Relaxed structures from a DFT study of these cases:
- a 2-atom Cu cluster on Cu(111)
- a single Cu adatom on Cu(111)
- a 3-atom Cu cluster on Cu(111)
- a 4-atom Cu cluster on Cu(111)
- a 5-atom Cu cluster on Cu(111)
- a 6-atom Cu cluster on Cu(111)

They can include metastable forms and reference structures, such as a clean host or a free molecule. Learned potentials proposed many of the starting structures, and made any amorphous part.

A slab (Cu70), relaxed in PBEsol with the first 32 atoms held:
70
Lattice="10.08 0 0 5.04 8.7295 0 0 0 24.7222" pbc="T T F"
Cu 1.26 0.728 2.002
Cu 3.78 0.728 2.002
Cu 6.3 0.728 2.002
Cu 8.82 0.728 2.002
Cu 2.52 2.91 2.002
Cu 5.04 2.91 2.002
Cu 7.56 2.91 2.002
Cu 10.08 2.91 2.002
Cu 3.78 5.093 2.002
Cu 6.3 5.093 2.002
Cu 8.82 5.093 2.002
Cu 11.34 5.093 2.002
Cu 5.04 7.275 2.002
Cu 7.56 7.275 2.002
Cu 10.08 7.275 2.002
Cu 12.6 7.275 2.002
Cu 2.52 1.455 4.06
Cu 5.04 1.455 4.06
Cu 7.56 1.455 4.06
Cu 10.08 1.455 4.06
Cu 3.78 3.637 4.06
Cu 6.3 3.637 4.06
Cu 8.82 3.637 4.06
Cu 11.34 3.637 4.06
Cu 5.04 5.819 4.06
Cu 7.56 5.819 4.06
Cu 10.08 5.819 4.06
Cu 12.6 5.819 4.06
Cu 6.3 8.002 4.06
Cu 8.82 8.002 4.06
Cu 11.34 8.002 4.06
Cu 13.861 8.002 4.06
Cu 0.009 0.003 6.093
Cu 2.527 0.004 6.081
Cu 5.061 0.004 6.08
Cu 7.58 0.003 6.094
Cu 1.276 2.19 6.092
Cu 3.794 2.197 6.081
Cu 6.314 2.19 6.091
Cu 8.835 2.185 6.112
Cu 2.537 4.38 6.093
Cu 5.053 4.379 6.094
Cu 7.57 4.376 6.112
Cu 10.101 4.376 6.112
Cu 3.795 6.555 6.1
Cu 6.307 6.553 6.093
Cu 8.835 6.556 6.091
Cu 11.362 6.553 6.093
Cu 3.796 0.736 8.058
Cu 1.233 0.757 8.118
Cu 6.359 0.757 8.117
Cu 2.496 2.945 8.118
Cu 5.096 2.945 8.118
Cu 7.586 2.924 8.146
Cu 10.087 2.924 8.146
Cu 3.796 5.118 8.147
Cu 8.836 5.09 8.146
Cu 7.573 7.235 8.117
Cu 10.099 7.235 8.117
Cu 5.042 7.275 8.147
Cu 12.631 7.275 8.147
Cu 8.836 0.723 8.174
Cu 6.304 5.107 8.174
Cu 11.368 5.108 8.176
Cu 3.795 3.563 10.021
Cu 6.388 8.052 10.022
Cu 11.284 8.051 10.021
Cu 2.57 1.444 10.073
Cu 5.021 1.443 10.073
Cu 8.836 8.05 10.073

A slab (Cu70), relaxed in RPBE with the first 32 atoms held:
70
Lattice="10.3891 0 0 5.1946 8.9972 0 0 0 25.4805" pbc="T T F"
Cu 1.299 0.75 2.063
Cu 3.896 0.75 2.063
Cu 6.493 0.75 2.063
Cu 9.091 0.75 2.063
Cu 2.598 2.999 2.063
Cu 5.194 2.999 2.063
Cu 7.792 2.999 2.063
Cu 10.389 2.999 2.063
Cu 3.896 5.249 2.063
Cu 6.493 5.249 2.063
Cu 9.091 5.249 2.063
Cu 11.688 5.249 2.063
Cu 5.194 7.498 2.063
Cu 7.792 7.498 2.063
Cu 10.389 7.498 2.063
Cu 12.987 7.498 2.063
Cu 2.598 1.5 4.184
Cu 5.194 1.5 4.184
Cu 7.792 1.5 4.184
Cu 10.389 1.5 4.184
Cu 3.896 3.749 4.184
Cu 6.493 3.749 4.184
Cu 9.091 3.749 4.184
Cu 11.688 3.749 4.184
Cu 5.194 5.998 4.184
Cu 7.792 5.998 4.184
Cu 10.389 5.998 4.184
Cu 12.987 5.998 4.184
Cu 6.493 8.248 4.184
Cu 9.091 8.248 4.184
Cu 11.688 8.248 4.184
Cu 14.286 8.248 4.184
Cu 7.781 0.014 6.22
Cu 2.599 0.002 6.279
Cu 1.306 2.248 6.293
Cu 3.905 2.253 6.305
Cu 6.503 2.265 6.285
Cu 9.107 2.277 6.254
Cu 2.609 4.505 6.292
Cu 5.202 4.508 6.279
Cu 7.808 4.502 6.284
Cu 10.417 4.49 6.311
Cu 9.102 6.744 6.283
Cu 11.678 6.732 6.253
Cu 3.91 6.753 6.273
Cu 6.502 6.751 6.264
Cu 5.204 8.995 6.275
Cu 10.388 8.994 6.284
Cu 9.039 0.786 8.255
Cu 12.94 7.54 8.255
Cu 3.889 0.749 8.399
Cu 1.335 0.767 8.399
Cu 6.445 0.791 8.365
Cu 2.604 3.01 8.403
Cu 5.206 3.028 8.401
Cu 7.815 2.997 8.415
Cu 3.911 5.229 8.396
Cu 6.557 5.234 8.365
Cu 9.135 5.237 8.38
Cu 11.72 5.261 8.45
Cu 5.207 7.504 8.381
Cu 7.848 7.472 8.365
Cu 10.414 7.501 8.413
Cu 10.407 2.984 8.451
Cu 13.021 8.986 10.282
Cu 10.171 1.115 10.355
Cu 5.314 5.951 10.362
Cu 13.218 6.394 10.355
Cu 6.6 8.181 10.363
Cu 14.833 7.94 11.495

A slab (Cu70), relaxed in PBEsol with the first 32 atoms held:
70
Lattice="10.08 0 0 5.04 8.7295 0 0 0 24.7222" pbc="T T F"
Cu 1.26 0.728 2.002
Cu 3.78 0.728 2.002
Cu 6.3 0.728 2.002
Cu 8.82 0.728 2.002
Cu 2.52 2.91 2.002
Cu 5.04 2.91 2.002
Cu 7.56 2.91 2.002
Cu 10.08 2.91 2.002
Cu 3.78 5.093 2.002
Cu 6.3 5.093 2.002
Cu 8.82 5.093 2.002
Cu 11.34 5.093 2.002
Cu 5.04 7.275 2.002
Cu 7.56 7.275 2.002
Cu 10.08 7.275 2.002
Cu 12.6 7.275 2.002
Cu 2.52 1.455 4.06
Cu 5.04 1.455 4.06
Cu 7.56 1.455 4.06
Cu 10.08 1.455 4.06
Cu 3.78 3.637 4.06
Cu 6.3 3.637 4.06
Cu 8.82 3.637 4.06
Cu 11.34 3.637 4.06
Cu 5.04 5.819 4.06
Cu 7.56 5.819 4.06
Cu 10.08 5.819 4.06
Cu 12.6 5.819 4.06
Cu 6.3 8.002 4.06
Cu 8.82 8.002 4.06
Cu 11.34 8.002 4.06
Cu 13.861 8.002 4.06
Cu 7.542 0.011 6.039
Cu 1.261 2.178 6.11
Cu 3.782 2.182 6.121
Cu 6.303 2.193 6.103
Cu 8.829 2.207 6.072
Cu 2.525 4.368 6.109
Cu 5.04 4.37 6.096
Cu 7.57 4.364 6.101
Cu 10.102 4.353 6.128
Cu 3.787 6.548 6.09
Cu 6.302 6.546 6.081
Cu 8.826 6.54 6.101
Cu 11.324 6.528 6.072
Cu 5.043 8.724 6.091
Cu 7.556 8.728 6.096
Cu 10.073 8.722 6.103
Cu 8.762 0.759 8.011
Cu 12.544 7.311 8.011
Cu 6.243 0.762 8.124
Cu 6.351 5.073 8.12
Cu 8.853 5.074 8.131
Cu 7.604 7.243 8.119
Cu 5.038 7.277 8.137
Cu 1.286 0.738 8.153
Cu 3.763 0.72 8.155
Cu 2.516 2.914 8.155
Cu 5.04 2.931 8.155
Cu 7.569 2.903 8.172
Cu 10.086 2.889 8.206
Cu 3.784 5.067 8.152
Cu 11.362 5.099 8.206
Cu 10.092 7.272 8.172
Cu 9.86 1.069 10.047
Cu 12.823 6.203 10.047
Cu 12.631 8.712 9.973
Cu 5.148 5.772 10.053
Cu 6.395 7.93 10.053
Cu 14.386 7.698 11.142
